Relaxed structures: Si0.96875Ge0.03125/Si on Si0.71875Ge0.28125(001)

Each layer is strained to the substrate's lattice, and an alloy is one quasirandom cell.

Bulk Si0.96875Ge0.03125, strained in its (001) plane (Si0.96875Ge0.03125), relaxed in r2SCAN+rVV10:
{"group": "P-4m2", "cell": {"a": 7.768, "c": 10.788}, "sites": [["Ge", "1c", 0.5, 0.5, 0.5], ["Si", "1a", 0, 0, 0], ["Si", "1b", 0.5, 0.5, 0], ["Si", "1d", 0, 0, 0.5], ["Si", "2g", 0, 0.5, 0.4999], ["Si", "2g", 0, 0.5, 0.9999], ["Si", "4j", 0, 0.2496, 0.1245], ["Si", "4j", 0, 0.2499, 0.6249], ["Si", "4k", 0.2469, 0.5, 0.3732], ["Si", "4k", 0.25, 0.5, 0.875], ["Si", "8l", 0.2495, 0.2496, 0.2496]]}

A superlattice of the two layers (1 Ge and 95 Si atoms), relaxed in r2SCAN:
96
Lattice="7.7683 0 0 0 7.7683 0 0 0 32.3363" pbc="T T T"
Si 3.886 0 0.672
Si 7.766 0 0.672
Si -0.001 3.884 0.676
Si 3.885 3.884 0.676
Si 1.942 0 2.012
Si 5.826 0 2.023
Si 1.942 3.884 2.022
Si 5.826 3.884 2.024
Si 1.942 1.937 3.362
Si 5.826 1.942 3.371
Si 1.942 5.832 3.362
Si 5.826 5.826 3.371
Si 0.004 1.938 4.713
Si 3.88 1.938 4.713
Si 0.004 5.83 4.713
Si 3.88 5.83 4.713
Si 0.025 3.884 6.047
Si 3.86 3.884 6.047
Si 0.001 0 6.069
Si 3.883 0 6.069
Si 1.942 0 7.417
Si 5.826 0 7.418
Si 1.942 3.884 7.416
Ge 5.826 3.884 7.417
Si 1.942 1.941 8.765
Si 5.826 1.917 8.787
Si 1.942 5.827 8.765
Si 5.826 5.851 8.787
Si 0.004 1.938 10.121
Si 3.88 1.938 10.121
Si 0.004 5.83 10.121
Si 3.88 5.83 10.121
Si 0.005 0 11.472
Si 3.879 0 11.472
Si 0 3.884 11.463
Si 3.884 3.884 11.463
Si 1.942 0 12.821
Si 5.826 0 12.812
Si 1.942 3.884 12.811
Si 5.826 3.884 12.811
Si 1.942 1.944 14.162
Si 5.826 1.942 14.159
Si 1.942 5.824 14.162
Si 5.826 5.826 14.159
Si -0.001 1.943 15.507
Si 3.885 1.943 15.507
Si -0.001 5.825 15.507
Si 3.885 5.825 15.507
Si 0 0 16.852
Si 3.884 0 16.852
Si 0 3.884 16.853
Si 3.884 3.884 16.853
Si 1.942 0 18.199
Si 5.826 0 18.198
Si 1.942 3.884 18.199
Si 5.826 3.884 18.199
Si 1.942 1.942 19.546
Si 5.826 1.942 19.545
Si 1.942 5.826 19.546
Si 5.826 5.826 19.545
Si 0 1.942 20.892
Si 3.884 1.942 20.892
Si 0 5.826 20.892
Si 3.884 5.826 20.892
Si 0 0 22.239
Si 3.884 0 22.239
Si 0 3.884 22.239
Si 3.884 3.884 22.239
Si 1.942 0 23.585
Si 5.826 0 23.585
Si 1.942 3.884 23.585
Si 5.826 3.884 23.585
Si 1.942 1.942 24.932
Si 5.826 1.942 24.932
Si 1.942 5.826 24.932
Si 5.826 5.826 24.932
Si 0 1.942 26.278
Si 3.884 1.942 26.278
Si 0 5.826 26.278
Si 3.884 5.826 26.278
Si 0 0 27.625
Si 3.884 0 27.625
Si 0 3.884 27.625
Si 3.884 3.884 27.625
Si 1.942 0 28.972
Si 5.826 0 28.971
Si 1.942 3.884 28.972
Si 5.826 3.884 28.971
Si 1.942 1.942 30.319
Si 5.826 1.942 30.317
Si 1.942 5.826 30.319
Si 5.826 5.826 30.317
Si 3.885 1.943 31.664
Si 7.767 1.943 31.664
Si 3.885 5.825 31.664
Si 7.767 5.825 31.664
